Relaxed structures: PtSb on amorphous HfO2

The learned potential PET-MAD made the oxide and the electrode by melting and quenching. DFT then relaxed the atoms toward forces of 0.1 eV/Å.

A periodic stack of oxide and electrode (Hf42O84Pt28Sb27), relaxed in r2SCAN:
181
Lattice="10.5 0 0 0 10.5 0 0 0 27.2548" pbc="T T T"
Hf 8.583 5.546 0.005
O 9.999 0.262 0.222
O 7.249 1.092 0.193
O 6.537 5.05 0.197
O 4.179 3.784 0.267
Hf 3.119 2.015 0.367
O 1.911 5.959 0.476
Hf 6.748 2.982 0.822
O 8.72 3.586 0.779
Hf 5.734 10.43 0.777
Hf 6.11 7.077 0.949
O 4.558 8.729 0.995
O 1.75 8.54 1.061
O 7.267 8.96 1.17
O 4.262 6.303 1.256
O 10.11 5.582 1.364
O 9.845 8.327 1.519
O 5.048 1.785 1.607
O 2.443 0.595 1.676
Hf 0.256 3.702 1.76
Hf 0.462 10.106 1.839
O 2.339 3.158 2.042
O 7.739 6.322 2.002
Hf 0.828 6.973 2.189
Hf 3.898 4.587 2.267
O 5.884 4.174 2.405
O 0.16 1.745 2.48
O 7.475 2.305 2.776
Hf 8.233 8.295 2.919
O 5.795 10.311 2.857
O 9.114 10.22 2.972
O 5.908 7.71 3.148
Hf 4.313 8.893 3.201
O 1.235 5.104 3.265
O 2.632 7.566 3.324
Hf 2.315 1.572 3.537
Hf 7.512 4.632 3.575
Hf 5.737 1.725 3.713
O 9.4 3.742 3.78
O 9.886 7.326 3.827
Hf 9.084 1.497 3.889
O 3.962 2.891 3.914
O 1.269 10.2 3.862
O 4.099 5.443 4.033
O 3.907 0.349 4.316
O 7.569 6.186 4.783
O 1.157 2.424 4.898
O 6.326 3.683 4.9
O 7.802 8.723 4.88
O 7.255 1.015 4.982
Hf 0.692 4.323 5.048
Hf 2.995 6.771 5.193
O 4.259 8.41 5.234
O 9.699 0.63 5.628
Hf 4.472 4.045 5.642
Hf 9.289 7.079 5.838
Hf 6.19 7.466 5.768
O 1.276 7.682 5.768
Hf 0.826 9.675 5.77
O 2.453 4.834 5.9
Hf 4.248 0.135 6.336
O 10.008 5.309 6.259
O 4.838 6.053 6.319
Hf 7.995 10.106 6.311
O 4.536 2.074 6.353
O 9.687 8.901 6.724
O 5.994 9.608 6.65
O 2.365 10.297 6.78
O 7.617 7.323 7.079
Sb 8.208 3.341 8.278
Sb 5.333 4.144 9.016
Sb 0.382 2.282 9.304
Sb 7.928 10.134 9.422
Sb 4.5 0.469 9.664
Sb 8.353 6.086 9.653
Sb 2.393 4.56 9.856
Pt 6.762 1.978 10.03
Sb 3.609 7.5 10.006
Pt 5.896 6.191 10.577
Pt 5.898 8.919 10.623
Pt 1.971 0.842 10.868
Pt 9.136 3.613 10.851
Pt 4.061 2.735 10.979
Pt 9.656 0.712 11.103
Pt 8.618 8.55 11.518
Sb 0.729 9.122 11.738
Pt 8.079 5.814 12.281
Pt 4.13 0.061 12.384
Pt 2.882 4.87 12.434
Sb 5.684 4.399 12.544
Pt 4.287 7.337 12.504
Sb 0.145 4.975 12.558
Pt 6.216 1.828 12.706
Sb 2.316 2.224 13.061
Sb 6.567 9.611 13.064
Sb 8.783 2.162 13.177
Pt 1.553 7.201 13.528
Pt 9.961 10.337 13.825
Pt 6.603 7.182 14.147
Sb 9.205 7.534 14.085
Sb 3.422 8.887 14.473
Pt 4.516 5.514 14.625
Pt 10.496 3.659 14.827
Pt 3.424 0.951 15.12
Pt 8.194 5.256 15.201
Sb 5.851 2.095 15.252
Sb 2.025 5.241 15.349
Pt 0.335 8.574 15.708
Sb 0.853 0.935 15.858
Pt 8.235 2.637 15.935
Pt 5.079 7.829 16.267
Pt 4.054 3.443 16.561
Sb 6.51 9.984 16.733
Pt 9.08 0.093 16.861
Sb 5.979 5.357 16.853
Pt 2.533 9.451 17.101
Pt 10.481 2.927 17.51
Sb 9.524 5.385 17.497
Pt 1.391 6.719 17.453
Sb 4.117 0.983 17.783
Sb 2.126 4.238 18.237
Sb 0.185 9.061 18.34
Sb 8.236 1.948 18.468
Sb 3.733 7.612 18.491
O 2.973 1.185 20.519
O 7.316 4.93 20.573
O 10.432 6.131 20.61
O 7.724 8.102 20.95
Hf 8.532 6.387 21.205
O 5.726 10.3 21.244
Hf 1.583 2.329 21.303
O 2.055 4.24 21.44
O 10.229 1.912 21.609
O 4.842 3.061 21.927
Hf 4.353 0.944 21.953
Hf 6.549 4.186 22.213
Hf 1.159 6.079 22.186
Hf 7.084 9.338 22.354
O 9.163 9.926 22.413
O 3.239 6.148 22.67
O 8.15 3.308 22.923
O 7.417 5.92 22.93
O 2.537 2.107 23.046
O 9.782 6.482 23.031
O 1.413 7.983 23.029
O 3.343 9.871 22.974
Hf 3.392 4.106 23.142
Hf 9.168 1.349 23.183
O 7.187 0.783 23.28
O 5.513 8.096 23.398
Hf 3.422 7.922 23.727
O 1.083 4.8 23.805
O 5.275 4.779 23.832
Hf 10.184 8.816 23.811
O 4.829 1.214 24.042
Hf 9.236 4.737 24.095
O 8.065 8.429 24.08
O 0.427 0.291 24.22
O 9.892 2.838 24.633
Hf 6.789 7.05 24.668
Hf 3.168 0.392 24.762
Hf 6.515 1.016 25.24
O 3.24 3.939 25.185
O 8.638 0.607 25.316
O 7.676 5.194 25.27
O 2.574 6.667 25.343
O 3.265 9.028 25.497
O 10.074 8.59 25.736
Hf 0.01 1.464 25.928
Hf 5.171 4.589 25.878
Hf 1.564 5.001 25.893
O 10.087 5.393 25.87
O 6.313 2.927 25.964
O 6.477 9.657 26.034
O 1.987 1.206 26.141
O 5.192 6.738 26.051
O 4.462 0.829 26.542
O 7.732 7.344 26.629
Hf 8.516 9.385 26.679
O 0.946 3.229 27.112
Hf 3.102 7.583 27.144

A periodic stack of oxide and electrode (Hf42O84Pt28Sb27), relaxed in r2SCAN:
181
Lattice="10.5 0 0 0 10.5 0 0 0 27.1773" pbc="T T T"
Hf 1.014 4.074 0.116
O 4.764 9.567 0.189
O 5.618 3.968 0.277
O 9.51 7.665 0.285
O 7.363 9.208 0.289
O 7.645 5.816 0.392
Hf 1.262 0.401 0.451
O 9.589 0.205 0.635
Hf 4.629 5.765 0.735
O 3.189 7.355 0.804
Hf 1.042 7.255 0.863
Hf 7.925 3.879 1.093
Hf 3.963 2.799 1.201
O 5.599 1.378 1.254
Hf 7.673 7.578 1.318
O 2.011 3.218 1.763
O 9.799 3.252 1.829
O 0.768 5.486 1.825
O 2.512 9.829 1.879
O 5.681 7.252 1.963
Hf 4.244 8.877 2.017
O 4.238 4.656 2.341
O 0.815 0.82 2.442
Hf 9.334 1.122 2.559
O 7.644 2.477 2.641
O 0.39 8.149 2.602
O 7.295 5.003 2.849
O 4.166 2.216 3.119
O 8.207 7.623 3.212
O 7.747 10.495 3.171
Hf 6.044 1.337 3.289
Hf 0.791 3.848 3.314
O 5.008 10.082 3.345
Hf 1.39 9.664 3.621
O 3.353 8.218 3.771
O 9.801 2.477 4.247
Hf 6.458 6.46 4.19
Hf 10.009 7.033 4.199
Hf 3.886 3.928 4.279
O 9.84 5.047 4.257
O 2.167 5.201 4.314
Hf 8.084 3.84 4.436
O 10.001 10.391 4.4
O 2.079 2.776 4.588
O 6.024 3.056 4.616
O 4.659 5.812 4.782
O 2.631 0.016 4.991
O 1.127 7.888 5.044
O 6.217 8.318 5.041
Hf 7.967 9.405 4.987
Hf 2.9 6.943 5.17
O 6.268 0.5 5.298
Hf 4.547 9.612 5.388
O 7.404 5.401 5.454
O 8.985 7.828 5.595
Hf 9.634 1.333 5.988
Hf 2.583 1.667 6.153
O 8.027 2.614 6.166
O 4.089 3.132 6.255
Hf 5.899 2.095 6.506
O 3.789 8.133 6.454
O 8.502 10.394 6.604
O 4.313 0.673 6.791
O 0.8 1.602 6.972
Sb 7.407 4.473 8.666
Sb 5.609 10.085 9.045
Pt 6.492 2.043 9.295
Sb 1.468 7.707 9.629
Sb 7.463 7.206 9.847
Sb 1.915 1.137 10.007
Sb 0.654 4.585 9.982
Sb 4.405 3.475 10.094
Sb 8.77 0.964 10.324
Pt 8.824 3.615 10.68
Pt 0.334 9.747 10.835
Pt 4.318 0.821 10.941
Pt 9.809 6.904 11.008
Pt 6.346 5.031 11.139
Pt 3.054 8.852 11.39
Pt 5.941 8.916 11.365
Pt 2.113 3.189 11.681
Pt 2.053 6.15 11.897
Sb 4.615 6.754 12.188
Pt 7.156 1.878 12.272
Sb 8.205 8.37 12.643
Pt 4.84 3.221 12.746
Sb 10.192 2.784 12.818
Pt 9.35 0.289 12.976
Sb 1.416 9.813 13.312
Sb 5.457 0.146 13.362
Pt 3.141 1.304 13.537
Sb 10.446 6.215 13.517
Sb 6.979 3.95 14.11
Sb 2.945 4.541 14.072
Pt 7.854 6.521 14.538
Pt 1.253 2.669 14.885
Pt 9.522 4.277 14.939
Sb 5.178 7.291 15.106
Pt 0.796 8.03 15.079
Sb 8.027 0.623 15.244
Pt 0.144 0.221 15.615
Pt 5.708 9.73 16.012
Sb 3.26 0.852 16.154
Pt 8.454 8.642 16.183
Pt 6.147 5.175 16.286
Pt 3.013 8.767 16.386
Pt 7.802 2.897 16.613
Pt 3.298 5.858 16.608
Pt 9.794 6.396 16.693
Sb 10.373 2.287 17.195
Pt 2.441 3.205 17.271
Sb 0.323 8.942 17.522
Sb 6.125 1.341 17.887
Sb 1.155 5.291 18.097
Sb 4.779 4.05 18.22
Sb 8.141 5.063 18.221
Sb 6.935 8.856 18.26
Sb 3.606 7.688 18.618
Pt 5.945 6.474 18.825
O 2.062 7.663 20.023
O 9.563 9.634 20.308
O 1.886 0.48 20.384
O 4.468 2.306 20.647
O 3.596 5.664 20.93
Hf 0.999 9.285 20.905
Hf 1.678 5.78 21.146
O 1.681 3.627 21.32
Hf 2.718 1.903 21.437
O 8.003 1.752 21.568
Hf 5.427 5.868 21.573
O 6.435 4.102 21.655
O 0.335 7.323 21.802
Hf 8.561 10.344 21.814
Hf 6.008 1.976 21.927
O 9.747 4.454 21.915
O 6.163 10.424 21.899
O 5.363 7.803 22.36
O 2.572 9.279 22.463
O 0.027 10.039 22.638
O 7.432 6.208 22.698
O 8.091 8.77 22.908
Hf 4.596 9.588 22.907
O 4.18 1.254 23.003
Hf 8.068 4.182 22.987
Hf 9.271 7.209 23.021
Hf 0.653 3.712 23.25
O 1.867 5.402 23.15
O 1.768 1.949 23.341
O 4.73 5.687 23.539
O 6.758 2.636 23.735
O 9.463 2.797 24.072
O 9.596 5.47 24.124
Hf 1.246 9.328 24.144
Hf 6.148 7.049 24.283
O 2.518 7.502 24.725
O 10.204 8.077 24.673
O 5.231 8.904 24.704
Hf 3.041 5.441 24.805
Hf 3.162 1.836 24.893
O 4.16 3.618 24.855
O 7.171 4.964 24.962
O 2.942 10.217 24.956
O 1.632 3.822 25.166
O 7.856 7.546 25.329
O 0.054 0.108 25.381
Hf 6.043 3.354 25.43
O 7.934 0.264 25.458
O 5.159 1.403 25.577
Hf 9.318 1.86 25.788
Hf 9.121 5.982 25.977
O 4.803 6.655 25.973
Hf 3.598 8.511 26.057
Hf 9.083 9.243 26.081
O 0.676 6.003 26.466
O 9.361 4.076 26.672
Hf 6.295 0.393 26.812
O 0.495 2.144 26.832
O 7.509 2.344 26.804
O 1.513 8.982 26.813
O 2.931 1.59 27.017
O 3.07 4.771 27.052

A periodic stack of oxide and electrode (Hf42O84Pt28Sb27), relaxed in r2SCAN:
181
Lattice="10.5 0 0 0 10.5 0 0 0 27.1701" pbc="T T T"
Hf 5.551 1.697 0.098
Hf 8.258 4.58 0.06
Hf 8.256 9.373 0.17
O 1.838 0.193 0.421
O 9.763 8.079 0.452
Hf 5.489 6.699 0.61
O 4.392 0.161 0.827
O 1.774 5.242 0.784
O 2.174 2.755 0.971
O 7.02 0.622 1.142
O 1.741 7.852 1.11
O 6.766 8.412 1.156
O 9.818 5.158 1.302
O 7.166 5.775 1.403
O 10.3 2.155 1.462
O 4.235 8.353 1.513
O 4.662 2.614 1.825
O 9.412 10.111 1.847
O 8.005 3.385 2.001
Hf 2.908 1.049 2.111
Hf 0.788 3.932 2.061
O 4.325 5.998 2.163
Hf 8.56 1.429 2.349
Hf 0.126 8.504 2.343
Hf 5.743 9.736 2.351
O 1.856 9.774 2.77
Hf 4.386 4.171 3.081
Hf 8.139 5.305 3.123
Hf 3.236 7.589 3.119
O 9.181 7.186 3.159
O 2.285 4.281 3.375
O 1.343 6.884 3.382
O 4.314 0.145 3.468
O 7.192 0.107 3.591
O 6.177 4.805 3.785
O 2.075 1.631 3.873
O 5.304 8.245 3.864
O 10.02 4.279 3.958
O 9.255 1.545 4.227
O 10.397 9.187 4.375
O 3.629 6.077 4.739
Hf 1.53 10.285 4.74
O 4.352 3.015 4.803
Hf 1.597 5.609 4.919
O 2.828 8.676 4.877
O 7.698 6.367 4.999
Hf 9.243 7.683 5.173
Hf 7.801 0.477 5.434
Hf 5.666 6.45 5.367
Hf 4.596 9.618 5.418
Hf 9.936 2.914 5.571
Hf 2.7 2.32 5.899
O 0.198 6.603 5.931
O 5.9 0.715 5.97
O 0.644 1.383 6.029
O 1.328 3.87 6.006
O 3.043 0.328 6.103
O 7.919 2.551 6.141
O 8.268 9.191 6.059
Hf 5.71 2.986 6.292
O 5.257 8.056 6.457
O 5.758 4.916 6.606
O 4.088 2.631 7.301
Sb 8.1 0.318 8.839
Sb 9.344 4.096 8.813
Sb 6.608 6.647 9.112
Sb 10.283 8.755 9.347
Sb 2.551 4.035 9.819
Sb 3.639 9.985 9.825
Pt 9.256 6.411 10.08
Pt 7.621 8.731 10.319
Pt 6.013 0.344 10.479
Pt 7.362 4.502 10.539
Sb 0.822 1.128 10.772
Pt 8.491 1.98 10.796
Pt 3.515 1.856 10.909
Pt 5.097 7.943 10.896
Pt 0.204 3.625 10.966
Sb 2.967 6.597 11.412
Sb 5.9 2.699 11.584
Pt 0.67 7.811 11.67
Pt 9.4 10.047 11.779
Sb 6.436 6.188 12.347
Pt 2.711 4.135 12.496
Pt 4.146 10.201 12.53
Sb 10.114 5.549 12.653
Pt 8.521 7.645 12.673
Pt 9.395 3.084 13.396
Pt 0.535 0.845 13.485
Sb 1.919 9.176 13.451
Sb 8.057 0.838 13.649
Sb 2.967 1.884 13.839
Pt 4.275 6.082 13.852
Pt 5.658 1.915 14.065
Sb 5.151 8.658 14.429
Sb 1.834 5.39 14.733
Sb 9.158 7.997 15.107
Sb 5.827 4.245 15.304
Pt 2.782 7.952 15.648
Pt 6.565 0.03 15.855
Pt 9.402 10.492 15.882
Sb 9.654 2.795 15.978
Pt 1.36 1.3 16.052
Pt 4.162 1.345 16.301
Pt 0.402 6.747 16.547
Pt 5.173 6.774 16.507
Pt 1.477 4.105 17.041
Pt 7.992 6.628 16.964
Sb 1.009 9.398 17.21
Pt 7.649 3.955 17.396
Sb 4.394 9.365 17.351
Pt 4.415 3.949 17.507
Sb 7.87 9.154 17.658
Sb 6.273 1.804 17.89
Sb 2.857 6.134 18.081
Sb 2.563 2.094 18.248
Sb 9.872 5.131 18.359
Sb 6.1 5.676 18.708
O 10.498 7.285 20.36
O 2.668 9.123 20.548
Hf 0.691 9.115 20.684
O 2.712 3.603 20.843
O 4.344 0.9 20.878
O 0.701 0.801 20.995
O 9.084 3.062 21
O 5.967 8.466 21.126
O 9.225 9.703 21.177
O 7.387 0.899 21.372
Hf 2.482 1.74 21.354
O 6.234 3.652 21.363
O 8.052 5.914 21.442
Hf 4.217 9.459 21.702
Hf 9.361 1.289 21.803
O 4.213 5.959 21.829
Hf 6.051 6.536 21.868
Hf 5.727 1.872 22.051
Hf 10.071 6.637 22.166
Hf 7.957 4.042 22.302
Hf 7.593 9.424 22.356
Hf 2.972 4.594 22.524
O 0.85 8.356 22.59
O 1.1 5.348 22.748
O 2.72 0.218 22.849
O 3.956 2.513 22.95
O 1.525 2.738 23.126
O 5.684 10.402 23.066
O 8.859 7.866 23.203
O 3.801 8.475 23.436
O 9.257 2.591 23.472
O 6.395 7.871 23.511
O 8.455 0.235 23.621
O 9.207 5.218 23.631
O 6.519 5.373 23.587
O 6.659 2.758 23.836
Hf 1.969 9.136 24.084
Hf 0.24 3.92 24.265
Hf 2.851 1.548 24.486
O 3.669 4.628 24.501
Hf 7.884 6.74 24.655
O 1.132 0.341 24.936
Hf 5.472 9.226 24.85
Hf 8.07 1.683 25.02
Hf 5.565 4.251 25.096
O 3.595 10.19 25.352
O 1.225 5.222 25.521
O 1.554 2.713 25.623
O 6.356 0.479 25.729
O 7.467 8.484 25.678
O 1.708 8.028 25.756
O 4.215 2.487 25.885
O 9.463 3.161 25.944
O 6.742 5.68 26.079
O 9.234 6.064 26.086
O 4.689 7.958 26.262
O 9.154 0.535 26.402
O 6.874 3.082 26.469
Hf 2.752 4.184 26.542
Hf 0.469 1.393 26.782
O 4.561 4.982 26.904
Hf 0.584 6.604 26.92
Hf 3.041 9.039 27.135
